Relaxed point defects in Zr3GaO (Cmcm)

Each is one defect in a periodic cell, named by the atoms that it adds and removes. Nearby atoms may have rearranged, and its site needn't be the most stable one. Unless it was free, the lattice is the bulk crystal's, which may come from another functional.

One interstitial He atom (Ga10HeO10Zr30), relaxed in r2SCAN with the lattice free:
51
Lattice="0 -0.0092 8.7093 8.7294 -5.6067 0.0059 17.4588 0 0" pbc="T T T"
Zr 19.191 -1.515 0.446
Zr 5.199 -1.508 0.451
Zr 8.583 -1.475 0.483
Zr 12.34 -1.475 0.483
Zr 15.724 -1.508 0.451
Zr 19.191 -5.043 2.146
Zr 8.728 -4.989 2.174
Zr 12.195 -4.989 2.174
Zr 15.686 -5.005 2.186
Zr 22.696 -5.005 2.186
Ga 6.94 -2.865 2.194
Ga 13.983 -2.865 2.194
Ga 17.454 -2.877 2.178
Ga 20.927 -2.877 2.178
Ga 10.461 -2.866 2.271
Zr 5.205 -1.498 3.91
Zr 8.697 -1.492 3.901
Zr 12.226 -1.492 3.901
Zr 15.718 -1.498 3.91
Zr 19.191 -1.495 3.906
O 19.191 -5.607 4.327
O 3.47 -0.014 4.345
O 6.964 -0.013 4.346
O 13.959 -0.013 4.346
O 17.453 -0.014 4.345
Zr 6.98 -4.135 4.796
Zr 10.461 -4.128 4.837
Zr 13.943 -4.135 4.796
Zr 17.435 -4.132 4.783
Zr 20.947 -4.132 4.783
Ga 5.235 -2.794 6.531
Ga 15.687 -2.794 6.531
Ga 19.191 -2.806 6.521
Ga 8.691 -2.749 6.509
Ga 12.231 -2.749 6.509
Zr 3.475 -0.659 6.518
Zr 17.448 -0.659 6.518
Zr 6.95 -0.614 6.523
Zr 10.461 -0.566 6.473
Zr 13.972 -0.614 6.523
Zr 10.461 -4.252 8.169
Zr 6.996 -4.129 8.271
Zr 13.927 -4.129 8.271
Zr 17.435 -4.134 8.262
Zr 20.946 -4.134 8.262
He 10.461 -2.228 8.533
O 3.489 -0.038 8.704
O 6.942 -0.013 8.707
O 10.461 -0.042 8.661
O 13.98 -0.013 8.707
O 17.433 -0.038 8.704

One interstitial N atom (Ga14NO14Zr42), relaxed in r2SCAN with the lattice free:
71
Lattice="0 0 8.6973 12.1464 5.6364 0 24.2929 22.5455 -0.0001" pbc="T T T"
Zr 6.905 4.147 0.428
Zr 17.399 15.42 0.399
Zr 20.868 15.42 0.428
Zr 26.033 21.042 0.423
Zr 34.667 26.693 0.399
Zr 12.257 9.789 0.534
Zr 15.516 9.789 0.534
Ga 5.188 2.754 2.161
Zr 12.082 6.134 2.161
Zr 8.666 6.243 2.161
Ga 13.886 8.024 2.161
Ga 10.439 8.39 2.161
N 13.886 9.947 2.161
Zr 17.355 11.923 2.161
Zr 13.886 12.061 2.161
Ga 15.679 14.136 2.161
Ga 19.115 14.071 2.161
Zr 19.107 17.516 2.161
Zr 22.565 17.559 2.161
Ga 24.24 19.772 2.161
Zr 27.837 23.043 2.161
Ga 32.951 25.344 2.161
Zr 12.257 9.789 3.787
Zr 15.516 9.789 3.787
Zr 6.905 4.147 3.894
Zr 17.399 15.42 3.923
Zr 20.868 15.42 3.894
Zr 26.033 21.042 3.899
Zr 34.667 26.693 3.923
O 8.666 5.637 4.34
O 17.329 11.27 4.333
O 19.107 16.909 4.34
O 22.59 16.906 4.333
O 13.886 11.363 4.427
O 24.293 22.528 4.351
O 27.773 22.528 4.351
Zr 1.74 1.453 4.828
Zr 10.421 7.116 4.768
Zr 15.637 12.789 4.777
Zr 19.106 12.764 4.772
Zr 20.813 18.4 4.772
Zr 24.283 18.425 4.777
Zr 29.499 24.025 4.768
Ga 3.478 2.888 6.51
Zr 8.655 5.016 6.51
Ga 12.148 8.524 6.509
Zr 13.886 10.679 6.509
Zr 17.338 10.67 6.509
Ga 17.394 14.128 6.509
Ga 20.86 14.132 6.509
Zr 19.118 16.289 6.509
Zr 22.581 16.306 6.509
Ga 22.525 19.765 6.509
Ga 26.033 19.767 6.509
Zr 24.284 21.888 6.509
Zr 27.781 21.888 6.509
Ga 31.206 25.405 6.509
Zr 1.74 1.453 8.191
Zr 15.637 12.789 8.242
Zr 19.106 12.764 8.247
Zr 20.813 18.4 8.247
Zr 24.283 18.425 8.242
Zr 10.421 7.116 8.251
Zr 29.499 24.025 8.25
O 13.886 11.363 8.592
O 8.666 5.637 8.679
O 17.329 11.27 8.686
O 19.107 16.909 8.678
O 22.59 16.906 8.686
O 24.293 22.528 8.668
O 27.773 22.528 8.668

One interstitial B atom (BGa14O14Zr42), relaxed in r2SCAN with the lattice free:
71
Lattice="0 0.0323 8.7143 12.1643 5.6368 0.02 24.3286 22.5472 0.0801" pbc="T T T"
O 17.374 11.287 0.045
O 13.899 11.31 0.11
O 22.589 16.924 0.065
Zr 6.925 4.149 0.452
Zr 12.178 9.806 0.488
Zr 15.62 9.806 0.488
Zr 17.399 15.424 0.471
Zr 20.873 15.423 0.492
Zr 26.063 21.059 0.502
Zr 34.727 26.698 0.511
Ga 5.179 2.785 2.202
Zr 12.144 6.215 2.163
Zr 8.689 6.264 2.185
Ga 13.899 8.343 2.177
Ga 10.455 8.422 2.222
Zr 17.377 11.902 2.223
Zr 13.899 11.972 2.229
Ga 15.665 14.085 2.216
Ga 19.131 14.064 2.218
Zr 19.109 17.538 2.225
Zr 22.586 17.539 2.243
Ga 24.298 19.722 2.236
Zr 27.819 23.126 2.223
Ga 32.996 25.337 2.258
Zr 6.93 4.161 3.919
Zr 12.221 9.808 3.99
Zr 15.577 9.808 3.99
Zr 17.401 15.424 3.964
Zr 20.868 15.435 3.959
Zr 26.063 21.037 3.965
Zr 34.726 26.698 4.004
O 8.683 5.653 4.367
O 17.374 11.293 4.395
O 13.899 11.432 4.355
O 19.115 16.926 4.407
O 22.589 16.93 4.415
O 27.869 22.501 4.41
O 36.422 28.138 4.43
Zr 1.735 1.246 4.735
Zr 10.405 7.134 4.816
Zr 15.669 12.809 4.834
Zr 19.125 12.782 4.834
Zr 20.837 18.419 4.854
Zr 24.294 18.446 4.854
Zr 29.557 24.045 4.877
B 13.899 8.925 5.487
Ga 3.503 2.899 6.537
Zr 8.675 5.052 6.551
Ga 12.131 8.536 6.557
Zr 17.378 10.708 6.578
Zr 13.899 10.878 6.631
Ga 17.411 14.148 6.581
Ga 20.85 14.164 6.57
Zr 19.123 16.325 6.591
Zr 22.584 16.345 6.598
Ga 22.551 19.785 6.601
Ga 26.063 19.758 6.61
Zr 24.313 21.9 6.613
Zr 27.814 21.9 6.613
Ga 31.277 25.437 6.61
Zr 1.735 1.537 8.234
Zr 10.441 7.167 8.277
Zr 15.675 12.823 8.339
Zr 19.129 12.796 8.32
Zr 20.834 18.433 8.34
Zr 29.522 24.078 8.337
Zr 24.288 18.46 8.359
O 8.682 5.671 8.725
O 19.117 16.944 8.765
O 24.326 22.567 8.764
O 27.8 22.567 8.764

One interstitial H atom (Ga14HO14Zr42), relaxed in r2SCAN with the lattice free:
71
Lattice="0 0 8.699 12.2023 5.5911 0 24.4046 22.3644 0" pbc="T T T"
Zr 6.959 4.127 0.434
Zr 12.192 9.717 0.435
Zr 15.676 9.717 0.435
Zr 17.417 15.309 0.429
Zr 20.909 15.31 0.434
Zr 34.855 26.491 0.429
Zr 26.136 20.882 0.453
Ga 5.219 2.778 2.169
Zr 8.707 6.218 2.169
Zr 12.193 6.226 2.169
Ga 10.447 8.369 2.169
Ga 13.934 8.377 2.169
Zr 13.934 11.814 2.169
Zr 17.423 11.811 2.169
Ga 15.683 13.953 2.169
Ga 19.164 13.963 2.169
Zr 19.161 17.401 2.169
Zr 22.647 17.402 2.169
Ga 24.388 19.545 2.169
Zr 27.877 23 2.169
Ga 33.108 25.145 2.169
Zr 6.959 4.127 3.905
Zr 12.192 9.717 3.903
Zr 15.676 9.717 3.903
Zr 17.417 15.309 3.91
Zr 20.909 15.31 3.905
Zr 26.136 20.882 3.886
Zr 34.855 26.491 3.91
O 8.707 5.603 4.345
O 12.2 5.603 4.345
O 13.934 11.198 4.345
O 17.422 11.196 4.342
O 19.161 16.785 4.345
O 22.648 16.787 4.342
O 27.87 22.376 4.345
Zr 1.732 1.523 4.777
Zr 10.449 7.082 4.783
Zr 15.675 12.675 4.786
Zr 19.168 12.667 4.777
Zr 20.903 18.258 4.777
Zr 24.395 18.266 4.786
Zr 29.621 23.855 4.783
Ga 3.493 2.864 6.519
Zr 8.705 4.985 6.519
Ga 12.172 8.455 6.519
Zr 13.934 10.574 6.519
Zr 17.426 10.59 6.519
Ga 17.437 14.005 6.519
Ga 20.907 14.019 6.519
Zr 19.163 16.167 6.519
Zr 22.645 16.181 6.519
Ga 22.633 19.596 6.519
Ga 26.136 19.617 6.519
Zr 24.369 21.735 6.519
Zr 27.903 21.735 6.519
H 26.136 22.806 6.519
Ga 31.366 25.201 6.519
Zr 1.732 1.523 8.26
Zr 10.449 7.082 8.254
Zr 15.675 12.675 8.252
Zr 19.168 12.667 8.261
Zr 20.903 18.258 8.261
Zr 24.395 18.266 8.252
Zr 29.621 23.855 8.254
O 8.707 5.603 8.693
O 12.2 5.603 8.692
O 13.934 11.198 8.693
O 17.422 11.196 8.696
O 19.161 16.785 8.693
O 22.648 16.787 8.696
O 27.87 22.376 8.692

One interstitial Cl atom (ClGa14O14Zr42), relaxed in r2SCAN with the lattice free:
71
Lattice="0 0 8.7651 12.2151 5.6359 0 24.4301 22.5435 0" pbc="T T T"
O 13.962 11.347 0.004
O 17.488 11.307 0.009
O 22.651 16.943 0.009
Zr 6.954 4.158 0.434
Zr 12.221 9.862 0.424
Zr 15.703 9.862 0.424
Zr 17.488 15.419 0.446
Zr 20.97 15.43 0.434
Zr 34.866 26.691 0.446
Zr 26.177 21.055 0.457
Ga 5.222 2.795 2.186
Zr 8.76 6.252 2.186
Zr 12.26 6.253 2.186
Ga 10.487 8.431 2.186
Ga 13.962 8.591 2.186
Zr 17.471 11.932 2.186
Zr 13.962 11.958 2.186
Ga 15.715 14.086 2.186
Ga 19.249 14.06 2.186
Zr 19.165 17.524 2.186
Zr 22.668 17.568 2.186
Ga 24.425 19.722 2.186
Zr 27.879 23.161 2.186
Ga 33.106 25.332 2.186
Zr 6.954 4.158 3.938
Zr 12.221 9.862 3.948
Zr 15.703 9.862 3.948
Zr 17.488 15.419 3.926
Zr 20.97 15.43 3.938
Zr 26.177 21.055 3.915
Zr 34.866 26.691 3.926
O 8.746 5.636 4.376
O 13.962 11.347 4.368
O 17.488 11.307 4.362
O 19.178 16.908 4.376
O 22.651 16.943 4.362
O 24.414 22.512 4.384
O 27.94 22.512 4.384
Zr 13.962 7.343 4.573
Zr 10.526 7.139 4.843
Zr 19.274 12.745 4.77
Zr 15.738 12.805 4.814
Zr 20.866 18.381 4.77
Zr 24.401 18.441 4.814
Zr 29.613 24.046 4.843
Ga 3.514 2.984 6.568
Zr 8.736 5.024 6.568
Ga 12.195 8.62 6.568
Zr 13.962 10.772 6.568
Zr 17.487 10.752 6.568
Ga 17.629 13.967 6.568
Ga 20.97 14.14 6.568
Zr 19.188 16.296 6.568
Zr 22.652 16.388 6.568
Ga 22.511 19.603 6.568
Ga 26.177 19.683 6.568
Zr 24.198 21.637 6.568
Zr 28.157 21.637 6.568
Cl 26.177 22.987 6.568
Ga 31.385 25.412 6.568
Zr 10.526 7.139 8.294
Zr 15.738 12.805 8.323
Zr 24.401 18.441 8.323
Zr 29.613 24.046 8.294
Zr 19.274 12.745 8.367
Zr 20.866 18.381 8.367
Zr 13.962 7.343 8.564
O 8.746 5.636 8.761
O 19.178 16.908 8.761
O 24.414 22.512 8.753
O 27.94 22.512 8.753

One interstitial F atom (FGa14O14Zr42), relaxed in r2SCAN with the lattice free:
71
Lattice="0 0 8.7206 12.1557 5.6302 0 24.3115 22.5207 0" pbc="T T T"
O 13.894 11.308 0.003
O 17.387 11.288 0.003
O 22.557 16.918 0.003
Zr 6.935 4.158 0.435
Zr 12.174 9.815 0.439
Zr 15.615 9.815 0.439
Zr 17.379 15.416 0.43
Zr 20.854 15.418 0.435
Zr 34.721 26.676 0.43
Zr 26.05 21.005 0.478
Ga 5.199 2.789 2.175
Zr 12.193 6.244 2.175
Zr 8.711 6.254 2.175
Ga 10.433 8.419 2.175
Ga 13.894 8.466 2.175
Zr 13.894 11.937 2.175
Zr 17.38 11.896 2.175
Ga 15.658 14.052 2.175
Ga 19.125 14.052 2.175
Zr 19.078 17.514 2.175
Zr 22.564 17.526 2.175
Ga 24.286 19.682 2.175
Zr 27.751 23.135 2.175
Ga 32.975 25.312 2.175
Zr 6.935 4.158 3.914
Zr 12.174 9.815 3.911
Zr 15.615 9.815 3.911
Zr 17.379 15.416 3.919
Zr 20.854 15.418 3.914
Zr 26.05 21.005 3.871
Zr 34.721 26.676 3.919
O 13.894 11.308 4.347
O 17.387 11.288 4.346
O 22.557 16.918 4.346
O 8.699 5.641 4.356
O 19.09 16.901 4.356
O 24.369 22.511 4.402
O 27.731 22.511 4.402
Zr 13.894 7.275 4.704
Zr 10.474 7.133 4.819
Zr 19.152 12.746 4.769
Zr 15.645 12.78 4.794
Zr 20.793 18.376 4.769
Zr 24.3 18.41 4.794
Zr 29.47 24.024 4.819
Ga 3.499 2.97 6.535
Zr 8.705 5.029 6.535
Ga 12.134 8.601 6.535
Zr 13.894 10.72 6.535
Zr 17.391 10.719 6.535
Ga 17.46 14.034 6.535
Ga 20.862 14.132 6.535
Zr 19.084 16.289 6.535
Zr 22.553 16.349 6.535
Ga 22.484 19.664 6.535
Ga 26.05 19.715 6.535
Zr 24.198 21.748 6.535
Zr 27.902 21.748 6.535
F 26.05 22.956 6.535
Ga 31.238 25.392 6.535
Zr 10.474 7.133 8.251
Zr 19.152 12.746 8.301
Zr 15.645 12.78 8.277
Zr 20.793 18.376 8.301
Zr 24.3 18.41 8.277
Zr 29.47 24.024 8.251
Zr 13.894 7.275 8.367
O 8.699 5.641 8.714
O 19.09 16.901 8.714
O 24.369 22.511 8.668
O 27.731 22.511 8.668
